Relaxed surfaces of CdZn3Se4 (P-43m)

Miller indices refer to the conventional cell with roughly a = 5.8 Å. A slab's termination, or an adsorbate's site, needn't be the most stable one. Unless it was free, the lattice is the bulk crystal's, which may come from another functional.

A (110) slab (3 Cd, 12 Se and 9 Zn atoms), relaxed in r2SCAN with the first 8 atoms held:
24
Lattice="5.7828 0 0 0 8.1781 0 0 0 24.6965" pbc="T T F"
Zn 0 0 11.279
Se 4.271 1.951 11.279
Cd 0 4.089 11.279
Se 4.271 6.227 11.279
Se 1.512 0 13.23
Zn 2.891 2.045 13.324
Zn 2.891 6.134 13.324
Se 1.512 4.089 13.417
Se 4.155 2.159 7.067
Se 4.155 6.019 7.067
Cd 5.407 0 7.623
Zn 5.378 4.089 7.723
Se 1.529 4.089 9.143
Zn 2.936 2.041 9.17
Zn 2.936 6.137 9.17
Se 1.543 0 9.343
Se 4.323 2.126 15.325
Se 4.323 6.052 15.325
Zn 0.04 4.089 15.432
Cd 0.102 0 15.504
Zn 2.521 2.078 16.915
Zn 2.521 6.1 16.915
Se 1.342 4.089 17.496
Se 1.588 0 17.675

A (100) slab (3 Cd, 12 Se and 9 Zn atoms), relaxed in r2SCAN:
24
Lattice="5.7828 0 0 0 5.7828 0 0 0 31.7283" pbc="T T F"
Zn 2.891 0 8.405
Se 4.375 1.688 8.511
Se 1.408 4.095 8.511
Cd 0 0 10.023
Zn 2.891 2.891 10.109
Se 1.505 1.489 11.595
Se 4.278 4.294 11.595
Zn 2.891 0 12.986
Zn 0 2.891 12.963
Se 4.273 1.518 14.353
Se 1.51 4.265 14.353
Cd 0 0 15.864
Zn 2.891 2.891 15.864
Se 1.518 1.51 17.375
Se 4.265 4.273 17.375
Zn 0 2.891 18.743
Zn 2.891 0 18.765
Se 4.294 1.505 20.133
Se 1.489 4.278 20.133
Zn 2.891 2.891 21.62
Cd 0 0 21.705
Se 1.688 1.408 23.217
Se 4.095 4.375 23.217
Zn 0 2.891 23.323

A (210) slab (4 Cd, 16 Se and 12 Zn atoms), relaxed in r2SCAN with the first 14 atoms held:
32
Lattice="5.7828 0 0 0 12.9306 0 0 0 26.0176" pbc="T T F"
Zn 2.891 5.172 11.069
Zn 0 11.638 11.069
Se 4.271 0.557 11.686
Se 1.512 7.082 11.805
Cd 0 2.586 12.362
Zn 2.891 9.051 12.362
Se 1.512 11.021 12.92
Se 4.271 4.615 13.038
Zn 2.891 0 13.655
Zn 0 6.465 13.655
Se 4.271 8.316 14.272
Se 1.512 1.91 14.391
Zn 2.891 3.879 14.948
Cd 0 10.345 14.948
Se 3.957 2.158 7.761
Cd 5.674 0.474 8.187
Zn 5.243 3.785 9.023
Se 4.055 5.805 9.004
Se 1.626 12.031 9.197
Zn 2.79 1.186 9.778
Cd 5.37 7.669 10.189
Se 1.451 3.251 10.282
Se 4.182 9.891 10.429
Se 1.32 5.699 15.603
Se 4.253 12.393 15.616
Zn 2.442 7.77 15.742
Zn 5.721 1.394 16.244
Se 4.422 3.378 16.87
Zn 2.397 11.634 16.967
Se 1.425 9.505 17.05
Zn 2.835 1.925 17.562
Se 1.224 0.449 18.183

A (310) slab (6 Cd, 24 Se and 18 Zn atoms), relaxed in r2SCAN with the first 24 atoms held:
48
Lattice="5.7828 0 0 0 18.2867 0 0 0 28.095" pbc="T T F"
Se 4.271 18.203 11.72
Zn 2.891 4.572 11.762
Se 4.271 9.227 11.804
Zn 2.891 13.715 11.762
Se 1.512 15.586 12.592
Cd 0 1.829 12.676
Zn 0 10.972 12.676
Se 1.512 6.358 12.76
Se 4.271 12.717 13.548
Se 4.271 3.741 13.632
Zn 2.891 8.229 13.59
Zn 2.891 17.372 13.59
Se 1.512 10.1 14.421
Zn 0 5.486 14.505
Cd 0 14.629 14.505
Se 1.512 0.872 14.589
Zn 2.891 2.743 15.419
Se 4.271 7.231 15.377
Zn 2.891 11.886 15.419
Se 4.271 16.542 15.461
Se 1.512 4.614 16.249
Zn 0 0 16.333
Cd 0 9.143 16.333
Se 1.512 13.673 16.417
Se 3.931 2.011 8.043
Cd 5.651 0.297 8.236
Se 1.599 17.087 9.056
Zn 5.227 3.445 9.522
Se 4.033 5.444 9.766
Zn 2.774 0.79 9.931
Se 4.082 14.832 9.857
Cd 5.778 13.096 10.057
Se 1.442 2.767 10.695
Zn 5.742 16.396 10.839
Se 1.72 11.651 10.957
Cd 5.412 7.073 11.179
Zn 2.5 6.639 16.84
Se 4.503 1.968 17.181
Se 4.256 11.095 17.296
Zn 2.859 15.593 17.254
Zn 2.893 0.51 17.781
Zn 5.714 12.923 18.171
Se 1.29 17.255 18.211
Se 1.409 8.093 18.363
Zn 2.394 10.206 18.548
Se 4.422 14.82 19.065
Zn 2.825 13.3 19.558
Se 1.216 11.764 19.994
